Relaxed structures from a DFT study of SiH2 adsorbed on Mo(111)

They can include metastable forms and reference structures, such as a clean host or a free molecule. Learned potentials proposed many of the starting structures, and made any amorphous part.

A slab (H2Mo84Si), relaxed in rev-vdW-DF2 with the first 42 atoms held:
87
Lattice="11.7814 0 0 -5.8907 10.203 0 0 0 25" pbc="T T F"
Mo 9.257 0.486 6
Mo 1.683 1.943 6
Mo 5.891 3.401 6
Mo -1.683 4.859 6
Mo 2.525 6.316 6
Mo 6.732 7.774 6
Mo -0.841 9.231 6
Mo 6.732 0.972 6.909
Mo -0.841 2.429 6.909
Mo 3.366 3.887 6.909
Mo 7.574 5.344 6.909
Mo 0 6.802 6.909
Mo 4.208 8.26 6.909
Mo -3.366 9.717 6.909
Mo 0 0 7.818
Mo 4.208 1.458 7.818
Mo 8.415 2.915 7.818
Mo 0.842 4.373 7.818
Mo 5.049 5.83 7.818
Mo -2.525 7.288 7.818
Mo 1.683 8.745 7.818
Mo 9.257 0.486 8.727
Mo 1.683 1.943 8.727
Mo 5.891 3.401 8.727
Mo -1.683 4.859 8.727
Mo 2.525 6.316 8.727
Mo 6.732 7.774 8.727
Mo -0.841 9.231 8.727
Mo 6.732 0.972 9.636
Mo -0.841 2.429 9.636
Mo 3.366 3.887 9.636
Mo 7.574 5.344 9.636
Mo 0 6.802 9.636
Mo 4.208 8.26 9.636
Mo -3.366 9.717 9.636
Mo 0 0 10.545
Mo 4.208 1.458 10.545
Mo 8.415 2.915 10.545
Mo 0.842 4.373 10.545
Mo 5.049 5.83 10.545
Mo -2.525 7.288 10.545
Mo 1.683 8.745 10.545
Mo -1.685 4.86 11.436
Mo 9.256 0.483 11.47
Mo 1.685 1.941 11.47
Mo 5.883 3.404 11.469
Mo 2.53 6.32 11.467
Mo 6.731 7.777 11.471
Mo -0.84 9.234 11.469
Mo 6.73 0.963 12.399
Mo -0.841 2.423 12.401
Mo 3.371 3.886 12.4
Mo 7.569 5.342 12.396
Mo 0.001 6.8 12.395
Mo 4.205 8.254 12.405
Mo -3.372 9.716 12.409
Mo 11.773 0.011 13.3
Mo 4.206 1.458 13.297
Mo 8.403 2.911 13.267
Mo 0.845 4.371 13.268
Mo 5.053 5.828 13.305
Mo -2.528 7.288 13.28
Mo 1.67 8.737 13.302
Mo -1.68 4.84 14.116
Mo 9.234 0.49 14.283
Mo 1.682 1.966 14.287
Mo 5.913 3.39 14.291
Mo 2.517 6.293 14.286
Mo 6.73 7.783 14.292
Mo -0.864 9.227 14.289
Mo 6.725 0.963 15.029
Mo -0.846 2.417 15.047
Mo 3.367 3.886 15.03
Mo 0.004 6.802 15.048
Mo 4.197 8.259 15.023
Mo -3.383 9.74 15.031
Mo 7.559 5.346 15.053
Mo 4.209 1.46 15.748
Mo 11.761 0.003 15.754
Mo 8.427 2.91 15.816
Mo 0.814 4.364 15.818
Mo 5.034 5.83 15.761
Mo -2.52 7.244 15.763
Mo 1.675 8.745 15.76
Si -1.72 4.908 16.611
H 9.253 3.682 17.39
H -0.323 4.447 17.383

A slab (H2Mo84Si), relaxed in rev-vdW-DF2 with the first 42 atoms held:
87
Lattice="11.7814 0 0 -5.8907 10.203 0 0 0 25" pbc="T T F"
Mo 9.257 0.486 6
Mo 1.683 1.943 6
Mo 5.891 3.401 6
Mo -1.683 4.859 6
Mo 2.525 6.316 6
Mo 6.732 7.774 6
Mo -0.841 9.231 6
Mo 6.732 0.972 6.909
Mo -0.841 2.429 6.909
Mo 3.366 3.887 6.909
Mo 7.574 5.344 6.909
Mo 0 6.802 6.909
Mo 4.208 8.26 6.909
Mo -3.366 9.717 6.909
Mo 0 0 7.818
Mo 4.208 1.458 7.818
Mo 8.415 2.915 7.818
Mo 0.842 4.373 7.818
Mo 5.049 5.83 7.818
Mo -2.525 7.288 7.818
Mo 1.683 8.745 7.818
Mo 9.257 0.486 8.727
Mo 1.683 1.943 8.727
Mo 5.891 3.401 8.727
Mo -1.683 4.859 8.727
Mo 2.525 6.316 8.727
Mo 6.732 7.774 8.727
Mo -0.841 9.231 8.727
Mo 6.732 0.972 9.636
Mo -0.841 2.429 9.636
Mo 3.366 3.887 9.636
Mo 7.574 5.344 9.636
Mo 0 6.802 9.636
Mo 4.208 8.26 9.636
Mo -3.366 9.717 9.636
Mo 0 0 10.545
Mo 4.208 1.458 10.545
Mo 8.415 2.915 10.545
Mo 0.842 4.373 10.545
Mo 5.049 5.83 10.545
Mo -2.525 7.288 10.545
Mo 1.683 8.745 10.545
Mo 9.254 0.495 11.462
Mo 1.688 1.947 11.471
Mo 5.892 3.397 11.469
Mo -1.684 4.86 11.474
Mo 2.518 6.31 11.459
Mo 6.741 7.773 11.46
Mo -0.846 9.233 11.469
Mo 4.207 8.256 12.295
Mo 6.725 0.96 12.406
Mo -0.839 2.423 12.405
Mo 3.372 3.881 12.404
Mo 7.566 5.335 12.406
Mo -0.005 6.803 12.403
Mo -3.369 9.719 12.406
Mo 4.205 1.458 13.309
Mo 8.406 2.918 13.305
Mo 0.831 4.366 13.301
Mo 5.041 5.835 13.279
Mo -2.524 7.284 13.304
Mo 1.684 8.74 13.282
Mo 5.883 10.199 13.277
Mo 9.239 0.493 14.225
Mo 2.504 6.298 14.217
Mo 6.74 7.766 14.223
Mo 1.667 1.931 14.295
Mo 5.878 3.411 14.295
Mo -1.694 4.854 14.298
Mo -0.836 9.226 14.294
Mo 4.195 8.248 14.889
Mo 6.741 0.933 15.041
Mo -0.847 2.385 15.039
Mo 3.374 3.919 15.038
Mo 7.524 5.355 15.044
Mo 0.028 6.821 15.042
Mo -3.405 9.712 15.035
Mo 4.198 1.456 15.748
Mo 8.402 2.908 15.745
Mo 0.832 4.361 15.745
Mo -2.532 7.283 15.744
Mo 4.995 5.882 15.829
Mo 1.73 8.703 15.829
Mo 5.826 10.139 15.815
Si 4.323 8.414 17.337
H 4.61 6.877 17.681
H 2.762 8.479 17.684
